Relaxed crystal structures

BaSiO3 (Pna21), relaxed in r2SCAN:
{"group": "Pna2_1", "cell": {"a": 12.517, "b": 5.61, "c": 4.589}, "sites": [["Ba", "4a", 0.8577, 0.5635, 0.232], ["Si", "4a", 0.9268, 0.051, 0.6775], ["O", "4a", 0.043, 0.9702, 0.8245], ["O", "4a", 0.9047, 0.3274, 0.7412], ["O", "4a", 0.8329, 0.8653, 0.7433]]}

BaBeSi2O6 (P21), relaxed in r2SCAN:
{"group": "P2_1", "cell": {"a": 10.545, "b": 4.669, "c": 5.088, "beta": 105.82}, "sites": [["Ba", "2a", 0.2874, 0.667, 0.3416], ["Be", "2a", 0.999, 0.1059, 0.1717], ["Si", "2a", 0.1358, 0.0917, 0.7527], ["Si", "2a", 0.4227, 0.2403, 0.8627], ["O", "2a", 0.121, 0.1643, 0.4369], ["O", "2a", 0.0308, 0.2534, 0.8899], ["O", "2a", 0.1347, 0.7514, 0.8077], ["O", "2a", 0.2853, 0.1864, 0.9454], ["O", "2a", 0.4143, 0.1655, 0.5579], ["O", "2a", 0.549, 0.0854, 0.0769]]}

BaBeSi2O6 (P21), relaxed in r2SCAN:
{"group": "P2_1", "cell": {"a": 10.413, "b": 4.735, "c": 5.103, "beta": 104.72}, "sites": [["Ba", "2a", 0.2852, 0.667, 0.4031], ["Be", "2a", 0.9914, 0.1846, 0.1615], ["Si", "2a", 0.1385, 0.1705, 0.7508], ["Si", "2a", 0.424, 0.1631, 0.0654], ["O", "2a", 0.1062, 0.2294, 0.4313], ["O", "2a", 0.0407, 0.3392, 0.9042], ["O", "2a", 0.1455, 0.8411, 0.8329], ["O", "2a", 0.2922, 0.2982, 0.859], ["O", "2a", 0.4111, 0.1684, 0.3662], ["O", "2a", 0.5547, 0.3392, 1.0312]]}

BaBeSi2O6 (P21), relaxed in r2SCAN:
{"group": "P2_1", "cell": {"a": 10.46, "b": 4.71, "c": 5.185, "beta": 103.35}, "sites": [["Ba", "2a", 0.2851, 0.667, 0.4146], ["Be", "2a", 0.99, 0.1169, 0.1601], ["Si", "2a", 0.1352, 0.104, 0.7423], ["Si", "2a", 0.4208, 0.2472, 0.0459], ["O", "2a", 0.0991, 0.1546, 0.4277], ["O", "2a", 0.0427, 0.2726, 0.9072], ["O", "2a", 0.1457, 0.7747, 0.8323], ["O", "2a", 0.2891, 0.2181, 0.8116], ["O", "2a", 0.4025, 0.1627, 0.3286], ["O", "2a", 0.5447, 0.0887, -0.037]]}

BaBeSi2O6 (Cc), relaxed in r2SCAN:
{"group": "Cc", "cell": {"a": 8.97, "b": 15.197, "c": 5.223, "beta": 89.46}, "sites": [["Ba", "4a", 0.505, 0.3151, 0.75], ["Si", "4a", 0.6101, 0.0596, 0.216], ["Be", "4a", 0.6922, 0.2457, 0.2481], ["Si", "4a", 0.372, 0.1966, 0.2477], ["O", "4a", 0.7255, 0.1396, 0.2427], ["O", "4a", 0.5131, 0.265, 0.2502], ["O", "4a", 0.4397, 0.0965, 0.2365], ["O", "4a", 0.6363, 0.987, 0.4389], ["O", "4a", 0.7703, 0.2863, 0.5005], ["O", "4a", 0.2702, 0.2089, 0.4999]]}

BaBeSi2O6 (P1), relaxed in r2SCAN:
{"group": "P1", "cell": {"a": 10.419, "b": 4.859, "c": 4.877, "alpha": 90.19, "beta": 90.03, "gamma": 77.11}, "sites": [["Ba", "1a", 0.278, 0.592, 0.278], ["Ba", "1a", 0.7019, 0.434, 0.829], ["Be", "1a", 0.9916, 0.2279, 0.1788], ["Be", "1a", -0.0092, 0.7364, 0.8462], ["Si", "1a", 0.1293, 0.148, 0.6855], ["Si", "1a", 0.8528, 0.7747, 0.3391], ["Si", "1a", 0.4178, 0.9645, 0.8374], ["Si", "1a", 0.5654, 0.1081, 0.3394], ["O", "1a", 0.1207, 0.2094, 0.3606], ["O", "1a", 0.8594, 0.8456, 0.6605], ["O", "1a", 0.0239, 0.3701, 0.8739], ["O", "1a", 0.9573, 0.8971, 0.1498], ["O", "1a", 0.1208, 0.8273, 0.7476], ["O", "1a", 0.8648, 0.4422, 0.2871], ["O", "1a", 0.2803, 0.1873, 0.7596], ["O", "1a", 0.7025, 0.9141, 0.2213], ["O", "1a", 0.4105, 0.6478, 0.8067], ["O", "1a", 0.5685, 0.4286, 0.3169], ["O", "1a", 0.5441, 0.0256, 0.6621], ["O", "1a", 0.4416, 0.0398, 0.1626]]}
